Relaxed structures: I41/a HfGeO4(112) on P63mc CdBr2(0001) [4H polytype]

2 cells of HfGeO4(112) on 6 of CdBr2(0001), with [1-10] along [1-100]; the film is strained by +0.9% and −4.2% in the plane and +1.8% along its normal. The learned potential PET-MAD placed the film on the substrate, for up to three pairs of terminations. DFT then relaxed up to 6 Å on each side of the interface, with the rest of the substrate held and the rest of the film rigid, and the same atoms of each slab alone.

The interface (48 Br, 24 Cd, 28 Ge, 28 Hf and 112 O atoms), relaxed in r2SCAN+rVV10:
240
Lattice="0 6.9108 0 -11.9699 0 0 0 0 57.6" pbc="T T F"
Br -7.98 2.3 6.662
Br -3.99 2.3 6.662
Br 0 2.3 6.662
Br -9.975 5.755 6.662
Br -5.985 5.755 6.662
Br -1.995 5.755 6.662
Cd -9.974 1.148 8.223
Cd -5.984 1.148 8.223
Cd -1.994 1.148 8.223
Cd -7.979 4.603 8.223
Cd -3.989 4.603 8.223
Cd 0.001 4.603 8.223
Br -9.975 3.451 9.784
Br -5.985 3.451 9.784
Br -1.995 3.451 9.784
Br -7.98 6.907 9.784
Br -3.99 6.907 9.784
Br 0 6.907 9.784
Br -9.975 1.152 12.926
Br -5.985 1.152 12.926
Br -1.995 1.152 12.926
Br -7.98 4.607 12.926
Br -3.99 4.607 12.926
Br 0 4.607 12.926
Cd -7.98 2.304 14.497
Cd -3.99 2.304 14.497
Cd 0 2.304 14.497
Cd -9.975 5.759 14.497
Cd -5.985 5.759 14.497
Cd -1.995 5.759 14.497
Br -7.98 0 16.067
Br -3.99 0 16.067
Br 0 0 16.067
Br -9.975 3.455 16.067
Br -5.985 3.455 16.067
Br -1.995 3.455 16.067
Br -7.98 2.304 19.232
Br -3.99 2.304 19.232
Br 0 2.304 19.232
Br -9.975 5.759 19.232
Br -5.985 5.759 19.232
Br -1.995 5.759 19.232
Cd -9.975 1.152 20.803
Cd -5.985 1.152 20.803
Cd -1.995 1.152 20.803
Cd -7.98 4.607 20.803
Cd -3.99 4.607 20.803
Cd 0 4.607 20.803
Br -7.98 0 22.374
Br -3.99 0 22.374
Br 0 0 22.374
Br -9.975 3.455 22.374
Br -5.985 3.455 22.374
Br -1.995 3.455 22.374
Br -5.891 1.246 25.528
Br -9.984 1.254 25.457
Br -7.947 4.679 25.458
Br -0.021 4.686 25.546
Br -1.992 1.178 25.603
Br -3.929 4.72 25.595
Cd -7.971 2.41 27.012
Cd -9.95 5.844 27
Cd -11.933 2.385 27.091
Cd -3.953 2.397 27.14
Cd -5.965 5.849 27.065
Cd -1.96 5.828 27.26
Br -7.967 0.137 28.506
Br -9.932 3.565 28.637
Br -5.985 3.577 28.636
Br -11.874 0.091 28.656
Br -1.957 3.48 28.695
Br -3.99 0.09 28.789
O -1.915 5.522 31.128
O -7.942 5.503 31.173
O -7.995 1.316 31.514
O -1.978 1.314 31.469
O -11.541 2.956 31.803
O -5.564 2.961 31.84
O -11.45 6.891 31.927
O -5.49 6.894 31.9
Hf -3.247 6.699 32.134
Ge -0.436 1.46 32.244
Hf -9.239 6.681 32.228
Ge -6.434 1.459 32.256
O -10.258 4.837 32.337
O -4.257 4.846 32.302
Hf -6.484 4.966 32.313
Hf -0.501 4.963 32.311
Ge -9.733 3.219 32.743
Ge -3.758 3.226 32.751
O -8.001 3.562 33.106
O -2.015 3.563 33.093
O -9.852 1.54 33.237
O -3.852 1.531 33.21
O -7.659 6.354 33.52
O -1.697 6.355 33.487
O -0.377 1.74 34.05
O -6.359 1.733 34.06
O -6.158 4.543 34.423
O -0.181 4.553 34.425
O -10.049 6.366 34.511
O -4.074 6.367 34.514
O -9.852 3.396 34.805
O -3.868 3.393 34.788
Hf -10.682 1.345 35.244
Hf -4.69 1.336 35.238
Hf -7.631 3.136 35.164
Hf -1.648 3.136 35.156
Ge -1.777 6.573 35.229
Ge -10.672 4.923 35.274
Ge -4.684 4.922 35.275
Ge -7.755 6.576 35.258
O -8.521 1.234 35.515
O -2.533 1.234 35.506
O -8.207 5.031 36.001
O -2.23 5.032 35.989
O -6.192 6.894 36.03
O -0.212 6.888 36.017
O -11.918 2.813 36.375
O -5.928 2.814 36.376
O -10.598 5.168 37
O -4.613 5.168 37
O -10.361 1.032 37.35
O -4.376 1.032 37.35
O -8.365 2.908 37.392
O -2.38 2.908 37.392
O -8.03 6.76 37.945
O -2.046 6.76 37.945
Ge -11.921 3.088 38.126
Ge -5.936 3.088 38.126
Hf -11.884 6.572 38.125
Hf -5.899 6.572 38.125
Ge -8.848 1.398 38.179
Ge -2.863 1.398 38.179
Hf -8.885 4.826 38.179
Hf -2.9 4.826 38.179
O -6.752 4.639 38.357
O -0.767 4.639 38.357
O -6.419 1.579 38.912
O -0.434 1.579 38.912
O -10.409 3.453 38.954
O -4.424 3.453 38.954
O -10.171 6.228 39.305
O -4.186 6.228 39.305
O -8.799 1.712 39.918
O -2.814 1.712 39.918
O -8.561 4.488 40.267
O -2.576 4.488 40.267
O -6.566 6.363 40.31
O -0.581 6.363 40.31
O -6.231 3.305 40.863
O -0.246 3.305 40.863
Hf -10.085 3.117 41.043
Hf -4.099 3.117 41.043
Ge -10.121 6.544 41.043
Ge -4.136 6.544 41.043
Hf -7.086 1.371 41.096
Hf -1.101 1.371 41.096
Ge -7.049 4.854 41.096
Ge -1.064 4.854 41.096
O -10.938 1.183 41.275
O -4.953 1.183 41.275
O -10.605 5.035 41.83
O -4.62 5.035 41.83
O -8.609 6.909 41.871
O -2.624 6.909 41.871
O -8.372 2.773 42.222
O -2.387 2.773 42.222
O -7 5.168 42.835
O -1.015 5.168 42.835
O -6.762 1.032 43.184
O -0.777 1.032 43.184
O -10.752 2.908 43.227
O -4.767 2.908 43.227
O -10.417 6.76 43.78
O -4.432 6.76 43.78
Ge -11.235 1.398 44.014
Ge -5.25 1.398 44.014
Ge -8.322 3.088 43.96
Ge -2.337 3.088 43.96
Hf -11.271 4.826 44.014
Hf -5.286 4.826 44.014
Hf -8.285 6.572 43.96
Hf -2.3 6.572 43.96
O -9.139 4.639 44.192
O -3.154 4.639 44.192
O -8.806 1.579 44.747
O -2.821 1.579 44.747
O -6.81 3.453 44.789
O -0.825 3.453 44.789
O -6.573 6.228 45.139
O -0.588 6.228 45.139
O -11.199 1.707 45.752
O -5.214 1.707 45.752
O -10.985 4.484 46.108
O -5 4.484 46.108
O -8.962 6.346 46.149
O -2.977 6.346 46.149
O -8.598 3.309 46.667
O -2.613 3.309 46.667
Hf -9.494 1.37 46.922
Hf -3.509 1.37 46.922
Hf -6.465 3.122 46.908
Hf -0.48 3.122 46.908
Ge -9.454 4.828 46.903
Ge -3.47 4.828 46.903
Ge -6.535 6.561 46.87
Ge -0.549 6.561 46.87
O -7.359 1.187 47.108
O -1.374 1.187 47.108
O -7.041 5.107 47.742
O -1.056 5.107 47.742
O -11.025 6.899 47.726
O -5.04 6.899 47.726
O -10.72 2.769 48.106
O -4.735 2.769 48.106
O -9.487 5.04 48.641
O -3.502 5.04 48.641
O -9.155 0.865 48.94
O -3.17 0.865 48.94
O -7.092 2.942 48.968
O -1.107 2.942 48.968
Ge -7.769 1.545 49.761
Ge -1.784 1.545 49.761
Hf -7.787 4.899 49.82
Hf -1.803 4.899 49.82
Hf -10.666 6.566 49.843
Hf -4.681 6.566 49.843
Ge -10.643 3.06 49.901
Ge -4.658 3.06 49.901
O -6.91 6.864 49.932
O -0.925 6.864 49.932
O -11.578 4.577 50.286
O -5.593 4.577 50.286
O -8.886 3.015 50.549
O -2.901 3.015 50.549
O -11.201 1.574 50.607
O -5.216 1.574 50.607
O -9.151 5.871 50.933
O -3.166 5.871 50.933

The strained slab of I41/a HfGeO4(112) alone (28 Ge, 28 Hf and 112 O atoms), relaxed in r2SCAN+rVV10:
168
Lattice="0 6.9108 0 -11.9699 0 0 0 0 33.6" pbc="T T F"
O -7.93 5.527 6.909
O -1.945 5.527 6.909
O -7.984 1.319 7.257
O -1.998 1.318 7.256
O -11.547 2.971 7.563
O -5.562 2.972 7.563
O -11.453 6.906 7.642
O -5.467 6.907 7.643
Ge -6.424 1.469 7.993
Ge -0.438 1.469 7.993
Hf -9.229 6.696 7.959
Hf -3.244 6.696 7.959
O -10.254 4.852 8.091
O -4.269 4.852 8.091
Hf -6.489 4.975 8.062
Hf -0.504 4.974 8.062
Ge -9.738 3.234 8.505
Ge -3.753 3.233 8.505
O -7.999 3.574 8.857
O -2.014 3.574 8.857
O -3.863 1.55 8.985
O -9.847 1.55 8.985
O -7.657 6.361 9.267
O -1.672 6.361 9.267
O -6.356 1.745 9.805
O -0.371 1.745 9.805
O -6.156 4.553 10.179
O -0.171 4.553 10.179
O -10.048 6.377 10.268
O -4.064 6.377 10.267
O -9.845 3.405 10.56
O -3.86 3.405 10.56
Hf -7.627 3.145 10.914
Hf -1.642 3.144 10.914
Hf -10.675 1.354 10.997
Hf -4.69 1.354 10.997
Ge -10.667 4.933 11.03
Ge -4.682 4.933 11.03
Ge -7.75 6.584 11.006
Ge -1.766 6.584 11.006
O -8.514 1.242 11.267
O -2.529 1.242 11.268
O -8.201 5.041 11.755
O -2.216 5.041 11.755
O -6.187 6.901 11.782
O -0.202 6.901 11.782
O -11.911 2.821 12.133
O -5.926 2.821 12.133
O -10.591 5.178 12.757
O -4.606 5.178 12.757
O -10.353 1.042 13.106
O -4.368 1.042 13.106
O -8.358 2.917 13.149
O -2.373 2.917 13.149
O -8.023 6.77 13.702
O -2.038 6.77 13.702
Ge -8.841 1.408 13.936
Ge -2.856 1.408 13.936
Ge -11.913 3.098 13.882
Ge -5.928 3.098 13.882
Hf -8.877 4.836 13.936
Hf -2.892 4.836 13.936
Hf -11.876 6.582 13.882
Hf -5.891 6.582 13.882
O -6.745 4.649 14.114
O -0.76 4.649 14.114
O -6.412 1.589 14.669
O -0.427 1.589 14.669
O -10.401 3.463 14.71
O -4.416 3.463 14.71
O -10.164 6.238 15.061
O -4.179 6.238 15.061
O -8.792 1.722 15.674
O -2.807 1.722 15.674
O -8.554 4.497 16.024
O -2.569 4.497 16.024
O -6.559 6.373 16.066
O -0.574 6.373 16.066
O -6.224 3.314 16.619
O -0.239 3.314 16.619
Hf -10.077 3.127 16.799
Hf -4.092 3.127 16.799
Ge -10.114 6.554 16.8
Ge -4.129 6.554 16.8
Hf -7.078 1.381 16.853
Hf -1.093 1.381 16.853
Ge -7.042 4.863 16.853
Ge -1.057 4.863 16.853
O -10.931 1.193 17.031
O -4.946 1.193 17.031
O -8.602 0.008 17.628
O -2.617 0.008 17.628
O -10.598 5.045 17.586
O -4.613 5.045 17.586
O -8.365 2.783 17.979
O -2.38 2.783 17.979
O -6.993 5.178 18.592
O -1.008 5.178 18.592
O -6.755 1.042 18.941
O -0.77 1.042 18.941
O -10.745 2.917 18.983
O -4.76 2.917 18.983
O -10.41 6.77 19.537
O -4.425 6.77 19.537
Ge -8.315 3.098 19.717
Ge -2.33 3.098 19.717
Hf -8.278 6.582 19.717
Hf -2.293 6.582 19.717
Ge -11.228 1.408 19.77
Ge -5.243 1.408 19.77
Hf -11.264 4.836 19.77
Hf -5.279 4.836 19.77
O -9.132 4.649 19.949
O -3.147 4.649 19.949
O -8.799 1.589 20.504
O -2.814 1.589 20.504
O -6.803 3.463 20.545
O -0.818 3.463 20.545
O -6.566 6.238 20.896
O -0.581 6.238 20.896
O -11.192 1.717 21.509
O -5.207 1.717 21.509
O -10.978 4.494 21.865
O -4.993 4.494 21.865
O -8.955 6.356 21.905
O -2.97 6.356 21.905
O -8.591 3.319 22.423
O -2.606 3.319 22.423
Ge -6.527 6.571 22.627
Ge -0.542 6.571 22.627
Hf -9.487 1.38 22.678
Hf -3.502 1.38 22.678
Hf -6.458 3.132 22.665
Hf -0.473 3.132 22.665
Ge -9.447 4.838 22.66
Ge -3.462 4.838 22.66
O -7.352 1.197 22.864
O -1.367 1.197 22.864
O -7.034 5.117 23.498
O -1.049 5.117 23.498
O -11.018 6.909 23.482
O -5.033 6.909 23.482
O -10.712 2.778 23.862
O -4.727 2.778 23.862
O -9.48 5.05 24.398
O -3.495 5.05 24.398
O -9.148 0.875 24.697
O -3.162 0.875 24.697
O -7.085 2.951 24.725
O -1.1 2.951 24.725
Ge -7.762 1.555 25.518
Ge -1.777 1.555 25.518
Hf -7.78 4.909 25.577
Hf -1.795 4.909 25.577
Hf -10.659 6.576 25.6
Hf -4.674 6.576 25.6
Ge -10.636 3.07 25.657
Ge -4.651 3.07 25.657
O -6.903 6.874 25.689
O -0.918 6.874 25.689
O -11.571 4.587 26.043
O -5.586 4.587 26.043
O -8.879 3.025 26.306
O -2.894 3.025 26.306
O -11.194 1.584 26.364
O -5.209 1.584 26.364
O -9.144 5.881 26.689
O -3.159 5.881 26.689
